Relaxed point defects in BaSiO3 (P212121)

Each is one defect in a periodic cell, named by the atoms that it adds and removes. Nearby atoms may have rearranged, and its site needn't be the most stable one. Unless it was free, the lattice is the bulk crystal's, which may come from another functional.

One interstitial Se atom (Ba16O48SeSi16), relaxed in r2SCAN with the lattice free:
81
Lattice="-9.2491 -5.6029 0.0515 -9.3511 5.7707 0.0388 0.2125 -17.0454 -12.5449" pbc="T T T"
O -7.493 -18.742 -12.036
O -7.53 -13.018 -11.989
O -12.081 -18.167 -11.885
O -12.167 -12.436 -11.905
Si -10.478 -18.535 -11.626
Si -10.568 -12.795 -11.566
Si -5.912 -18.589 -11.535
Si -5.941 -12.892 -11.493
O -10.402 -14.378 -11.361
O -10.373 -20.113 -11.309
Ba -8.021 -10.032 -10.773
Ba -12.694 -15.687 -10.673
Ba -7.969 -15.745 -10.67
O -14.894 -14.183 -10.741
O -5.554 -14.235 -10.706
O -5.692 -17.295 -10.618
O -5.784 -11.594 -10.569
O -9.932 -17.535 -10.514
Ba -3.399 -15.827 -10.428
O -10.14 -11.806 -10.386
O -3.123 -11.576 -8.608
O -8.145 -9.059 -8.403
O -8.137 -14.519 -8.263
Ba -14.83 -12.882 -8.151
Ba -5.466 -12.935 -8.212
Ba -10.181 -7.246 -8.211
O -3.31 -8.967 -8.132
Ba -10.262 -12.814 -7.97
O -12.665 -11.343 -7.951
O -12.542 -8.709 -7.893
O -7.915 -5.801 -7.861
Si -3.06 -10.416 -7.51
Si -17.064 -9.921 -7.22
O -7.916 -11.478 -7.118
Si -7.773 -9.881 -7.08
Si -12.389 -10.055 -7.031
O -15.492 -9.586 -6.758
O -6.201 -9.487 -6.711
O -10.949 -4.743 -6.695
O -10.843 -10.234 -6.436
O -4.128 -10.935 -6.326
O -8.575 -9.186 -5.79
O -8.599 -4.241 -5.801
O -13.232 -10.021 -5.602
Si -5.214 -9.992 -5.505
Si -10.194 -3.985 -5.427
O -10.387 -2.399 -5.41
Si -5.539 -4.002 -5.316
Si -10.033 -9.602 -5.131
O -4.374 -8.779 -4.857
Se -5.485 -7.054 -4.656
O -14.834 -8.169 -4.558
O -10.64 -8.228 -4.562
Ba -17.191 -6.822 -4.527
Ba -8.489 -6.643 -4.325
O -15.245 -5.098 -4.322
O -6.248 -5.062 -4.31
Ba -12.666 -6.684 -4.078
O -0.613 -5.127 -4.053
O -10.502 -4.787 -4.067
Ba -2.63 -6.809 -3.986
O -8.102 -2.102 -2.118
Ba -15.122 -3.7 -2.038
O -17.505 -2.046 -1.987
Ba -5.817 -3.879 -1.938
O -3.37 -2.416 -1.802
O -12.642 -2.34 -1.731
O -12.885 -5.367 -1.573
Ba -10.461 1.846 -1.631
Ba -10.515 -3.977 -1.515
O -12.853 0.34 -1.501
O -7.942 -5.231 -1.109
O -8.005 0.473 -1.048
Si -3.789 -1.175 -0.875
Si -8.367 -1.085 -0.904
Si -13.059 -1.094 -0.81
Si -17.675 -0.994 -0.791
O -10.012 -1.188 -0.577
O -5.369 -1.423 -0.46
O -0.706 -1.109 -0.508
O -14.646 -1.304 -0.368
